Relaxed structures: Pm-3m TbHg(100) on P-3m1 Ni2In3(0001)

6 cells of TbHg(100) on 5 of Ni2In3(0001), with [001] along [1-100]; the film is strained by +2.6% and −1.3% in the plane and −0.7% along its normal. The learned potential PET-MAD placed the film on the substrate, for up to three pairs of terminations. DFT then relaxed up to 6 Å on each side of the interface, with the rest of the substrate held and the rest of the film rigid, and the same atoms of each slab alone.

The interface (24 Hg, 45 In, 30 Ni and 24 Tb atoms), relaxed in r2SCAN+rVV10:
123
Lattice="0 7.5813 0 -10.9427 -3.7907 0 0 0 43.2" pbc="T T F"
In -10.936 -1.264 7.182
In -6.559 -1.264 7.182
In -8.747 2.527 7.182
In -4.37 2.527 7.182
In -2.182 6.318 7.182
Ni -8.75 -2.528 8.265
Ni -10.939 1.262 8.265
Ni -6.562 1.262 8.265
Ni -2.185 1.262 8.265
Ni -4.373 5.053 8.265
In -8.753 -0.002 8.977
In -4.376 -0.002 8.977
In -10.941 3.789 8.977
In -6.564 3.789 8.977
In -2.187 3.789 8.977
Ni -6.565 -1.265 9.836
Ni -8.754 2.526 9.836
Ni -4.377 2.526 9.836
Ni 0 2.526 9.836
Ni -2.188 6.316 9.836
In -8.754 -2.528 10.877
In -6.565 1.263 10.877
In -2.188 1.263 10.877
In -4.377 5.054 10.877
In 0 5.054 10.877
In -6.566 -1.264 12.428
In -8.754 2.527 12.428
In -4.377 2.527 12.428
In 0 2.527 12.428
In -2.188 6.318 12.428
Ni -8.754 -2.527 13.546
Ni -6.566 1.264 13.546
Ni -2.188 1.264 13.546
Ni -4.377 5.054 13.546
Ni 0 5.054 13.546
In -8.754 0 14.29
In -4.377 0 14.29
In 0 0 14.29
In -6.566 3.791 14.29
In -2.188 3.791 14.29
Ni -6.566 -1.264 15.034
Ni -8.754 2.527 15.034
Ni -4.377 2.527 15.034
Ni 0 2.527 15.034
Ni -2.188 6.318 15.034
In -8.754 -2.527 16.152
In -6.566 1.264 16.152
In -2.188 1.264 16.152
In -4.377 5.054 16.152
In 0 5.054 16.152
In -10.94 -1.27 17.693
In -6.565 -1.267 17.721
In -8.746 2.524 17.727
In -4.371 2.522 17.695
In -2.184 6.317 17.726
Ni -0.002 5.036 18.745
Ni -8.764 -2.522 18.786
Ni -6.572 1.263 18.795
Ni -2.198 1.282 18.78
Ni -4.38 5.039 18.757
In -8.731 0.01 19.616
In -4.365 -0.023 19.576
In -6.589 3.795 19.593
In -2.188 3.831 19.63
In -0.006 7.562 19.566
Ni -4.318 2.534 20.293
Ni -0.028 2.531 20.293
Ni -6.613 -1.221 20.398
Ni -8.698 2.568 20.415
Ni -2.187 6.386 20.418
In -10.838 1.206 21.308
In -4.544 4.985 21.337
In -8.958 -2.509 21.428
In -6.308 1.274 21.432
In -2.158 1.325 21.431
Tb -3.871 -0.537 23.317
Tb -0.268 7.11 23.28
Tb -7.522 -0.666 23.44
Tb -7.631 3.163 23.427
Tb -3.942 3.052 23.518
Tb -0.29 3.068 23.521
Hg -2.1 5.108 25.13
Hg -9.396 1.253 25.217
Hg -5.736 5.051 25.259
Hg -9.384 -2.565 25.387
Hg -5.761 1.204 25.365
Hg -2.098 1.184 25.423
Tb -7.605 -0.659 27.116
Tb -3.947 -0.685 27.104
Tb -7.536 3.131 27.1
Tb -3.903 3.147 27.108
Tb -0.29 3.146 27.119
Tb -0.257 6.891 27.093
Hg -9.395 -2.56 28.943
Hg -9.395 1.231 28.943
Hg -5.747 1.231 28.943
Hg -2.099 1.231 28.943
Hg -5.747 5.022 28.943
Hg -2.099 5.022 28.943
Tb -7.571 -0.664 30.777
Tb -3.923 -0.664 30.777
Tb -7.571 3.126 30.777
Tb -3.923 3.126 30.777
Tb -0.276 3.126 30.777
Tb -0.276 6.917 30.777
Hg -9.393 -2.554 32.6
Hg -9.393 1.237 32.6
Hg -5.745 1.237 32.6
Hg -2.098 1.237 32.6
Hg -5.745 5.027 32.6
Hg -2.098 5.027 32.6
Tb -7.573 -0.67 34.473
Tb -3.926 -0.67 34.473
Tb -7.573 3.121 34.473
Tb -3.926 3.121 34.473
Tb -0.278 3.121 34.473
Tb -0.278 6.912 34.473
Hg -9.398 -2.567 36.101
Hg -9.398 1.223 36.101
Hg -5.75 1.223 36.101
Hg -2.103 1.223 36.101
Hg -5.75 5.014 36.101
Hg -2.103 5.014 36.101

The strained slab of Pm-3m TbHg(100) alone (24 Hg and 24 Tb atoms), relaxed in r2SCAN+rVV10:
48
Lattice="0 7.5813 0 -10.9427 -3.7907 0 0 0 25.6" pbc="T T F"
Tb -7.574 -0.644 6.555
Tb -3.926 -0.645 6.555
Tb -7.574 3.146 6.555
Tb -3.926 3.146 6.555
Tb -0.279 3.146 6.555
Tb -0.279 6.937 6.555
Hg -9.398 -2.54 8.08
Hg -9.398 1.251 8.08
Hg -5.75 1.251 8.08
Hg -2.103 1.251 8.08
Hg -5.75 5.042 8.08
Hg -2.103 5.042 8.08
Tb -7.575 -0.646 10.105
Tb -3.927 -0.646 10.105
Tb -7.575 3.145 10.105
Tb -3.927 3.144 10.105
Tb -0.28 3.145 10.105
Tb -0.28 6.935 10.105
Hg -9.399 -2.542 11.92
Hg -9.399 1.249 11.92
Hg -5.752 1.249 11.92
Hg -2.104 1.249 11.92
Hg -5.752 5.039 11.92
Hg -2.104 5.039 11.92
Tb -7.575 -0.647 13.754
Tb -3.928 -0.647 13.754
Tb -7.575 3.144 13.754
Tb -3.928 3.144 13.754
Tb -0.28 3.144 13.754
Tb -0.28 6.935 13.754
Hg -9.397 -2.536 15.578
Hg -9.397 1.254 15.578
Hg -5.75 1.254 15.578
Hg -2.102 1.254 15.578
Hg -5.75 5.045 15.578
Hg -2.102 5.045 15.578
Tb -7.578 -0.652 17.45
Tb -3.93 -0.652 17.45
Tb -7.578 3.139 17.45
Tb -3.93 3.139 17.45
Tb -0.282 3.139 17.45
Tb -0.282 6.929 17.45
Hg -9.402 -2.55 19.079
Hg -9.402 1.241 19.079
Hg -5.755 1.241 19.079
Hg -2.107 1.241 19.079
Hg -5.755 5.032 19.079
Hg -2.107 5.032 19.079

The interface (24 Hg, 45 In, 30 Ni and 24 Tb atoms), relaxed in r2SCAN+rVV10:
123
Lattice="0 7.5813 0 -10.9427 -3.7907 0 0 0 43.2" pbc="T T F"
In -10.936 -1.264 7.371
In -6.559 -1.264 7.371
In -8.747 2.527 7.371
In -4.37 2.527 7.371
In -2.182 6.318 7.371
Ni -8.75 -2.528 8.454
Ni -10.939 1.262 8.454
Ni -6.562 1.262 8.454
Ni -2.185 1.262 8.454
Ni -4.373 5.053 8.454
In -8.753 -0.002 9.166
In -4.376 -0.002 9.166
In -10.941 3.789 9.166
In -6.564 3.789 9.166
In -2.187 3.789 9.166
Ni -6.565 -1.265 10.025
Ni -8.754 2.526 10.025
Ni -4.377 2.526 10.025
Ni 0 2.526 10.025
Ni -2.188 6.316 10.025
In -8.754 -2.528 11.066
In -6.565 1.263 11.066
In -2.188 1.263 11.066
In -4.377 5.054 11.066
In 0 5.054 11.066
In -6.566 -1.264 12.617
In -8.754 2.527 12.617
In -4.377 2.527 12.617
In 0 2.527 12.617
In -2.188 6.318 12.617
Ni -8.754 -2.527 13.735
Ni -6.566 1.264 13.735
Ni -2.188 1.264 13.735
Ni -4.377 5.054 13.735
Ni 0 5.054 13.735
In -8.754 0 14.479
In -4.377 0 14.479
In 0 0 14.479
In -6.566 3.791 14.479
In -2.188 3.791 14.479
Ni -6.566 -1.264 15.223
Ni -8.754 2.527 15.223
Ni -4.377 2.527 15.223
Ni 0 2.527 15.223
Ni -2.188 6.318 15.223
In -8.754 -2.527 16.341
In -6.566 1.264 16.341
In -2.188 1.264 16.341
In -4.377 5.054 16.341
In 0 5.054 16.341
In -10.926 -1.266 17.891
In -6.567 -1.257 17.859
In -8.762 2.525 17.892
In -4.372 2.526 17.89
In -2.176 6.327 17.86
Ni -8.741 -2.516 18.999
Ni -6.607 1.262 18.994
Ni -2.161 1.266 18.995
Ni -4.38 5.058 18.988
Ni -0.026 5.062 19.001
In -4.378 0.021 19.746
In -6.548 3.787 19.707
In -2.205 3.786 19.707
In -8.787 0.007 19.797
In -10.912 3.797 19.802
Ni -6.556 -1.252 20.406
Ni -2.188 6.329 20.409
Ni -8.724 2.537 20.502
Ni -0.019 2.535 20.503
Ni -4.371 2.559 20.517
In -8.606 -2.544 21.618
In -6.556 1.24 21.596
In -2.203 1.237 21.598
In -0.153 5.033 21.625
In -4.378 5.08 21.616
Hg -6.388 -1.082 23.217
Hg -2.379 6.504 23.231
Hg -10.033 -0.816 23.312
Hg -9.676 2.985 23.309
Hg -6.22 3.357 23.388
Hg -2.521 3.357 23.391
Tb -4.382 1.108 24.462
Tb -7.893 1.082 24.891
Tb -0.868 1.084 24.898
Tb -8.18 -2.626 25.105
Tb -4.378 5.044 25.12
Tb -0.568 4.952 25.113
Hg -6.149 2.952 26.821
Hg -2.591 2.974 26.842
Hg -6.18 -0.665 26.924
Hg -2.592 -0.653 26.915
Hg -9.854 -0.729 26.985
Hg -9.843 3.065 26.974
Tb -8.027 -2.628 28.662
Tb -8.027 1.163 28.662
Tb -4.38 1.163 28.662
Tb -0.732 1.163 28.662
Tb -4.38 4.954 28.662
Tb -0.732 4.954 28.662
Hg -9.851 -0.732 30.496
Hg -6.204 -0.732 30.496
Hg -2.556 -0.732 30.496
Hg -9.851 3.058 30.496
Hg -6.204 3.058 30.496
Hg -2.556 3.058 30.496
Tb -8.027 -2.63 32.287
Tb -8.027 1.161 32.287
Tb -4.379 1.161 32.287
Tb -0.732 1.161 32.287
Tb -4.379 4.951 32.287
Tb -0.732 4.951 32.287
Hg -9.852 -0.729 34.255
Hg -6.204 -0.729 34.255
Hg -2.557 -0.729 34.255
Hg -9.852 3.062 34.255
Hg -6.204 3.062 34.255
Hg -2.557 3.062 34.255
Tb -8.027 -2.63 35.889
Tb -8.027 1.161 35.889
Tb -4.379 1.161 35.889
Tb -0.732 1.161 35.889
Tb -4.379 4.951 35.889
Tb -0.732 4.951 35.889

The strained slab of Pm-3m TbHg(100) alone (24 Hg and 24 Tb atoms), relaxed in r2SCAN+rVV10:
48
Lattice="0 7.5813 0 -10.9427 -3.7907 0 0 0 25.6" pbc="T T F"
Hg -9.857 -0.724 6.469
Hg -6.209 -0.724 6.469
Hg -2.562 -0.724 6.469
Hg -9.857 3.067 6.469
Hg -6.209 3.067 6.469
Hg -2.562 3.067 6.469
Tb -8.033 -2.619 8.116
Tb -8.033 1.171 8.116
Tb -4.385 1.171 8.116
Tb -0.738 1.171 8.116
Tb -4.385 4.962 8.116
Tb -0.738 4.962 8.116
Hg -9.857 -0.722 10.047
Hg -6.209 -0.722 10.047
Hg -2.562 -0.722 10.047
Hg -9.857 3.069 10.047
Hg -6.209 3.069 10.047
Hg -2.562 3.069 10.047
Tb -8.033 -2.617 11.846
Tb -8.033 1.174 11.846
Tb -4.385 1.174 11.846
Tb -0.738 1.174 11.846
Tb -4.385 4.964 11.846
Tb -0.738 4.964 11.846
Hg -9.856 -0.722 13.68
Hg -6.209 -0.722 13.68
Hg -2.561 -0.722 13.68
Hg -9.856 3.069 13.68
Hg -6.209 3.069 13.68
Hg -2.561 3.069 13.68
Tb -8.032 -2.619 15.472
Tb -8.032 1.171 15.472
Tb -4.385 1.171 15.472
Tb -0.737 1.171 15.472
Tb -4.385 4.962 15.472
Tb -0.737 4.962 15.472
Hg -9.857 -0.718 17.439
Hg -6.209 -0.718 17.439
Hg -2.562 -0.718 17.439
Hg -9.857 3.072 17.439
Hg -6.209 3.072 17.439
Hg -2.562 3.072 17.439
Tb -8.032 -2.619 19.073
Tb -8.032 1.171 19.073
Tb -4.384 1.171 19.073
Tb -0.737 1.171 19.073
Tb -4.384 4.962 19.073
Tb -0.737 4.962 19.073
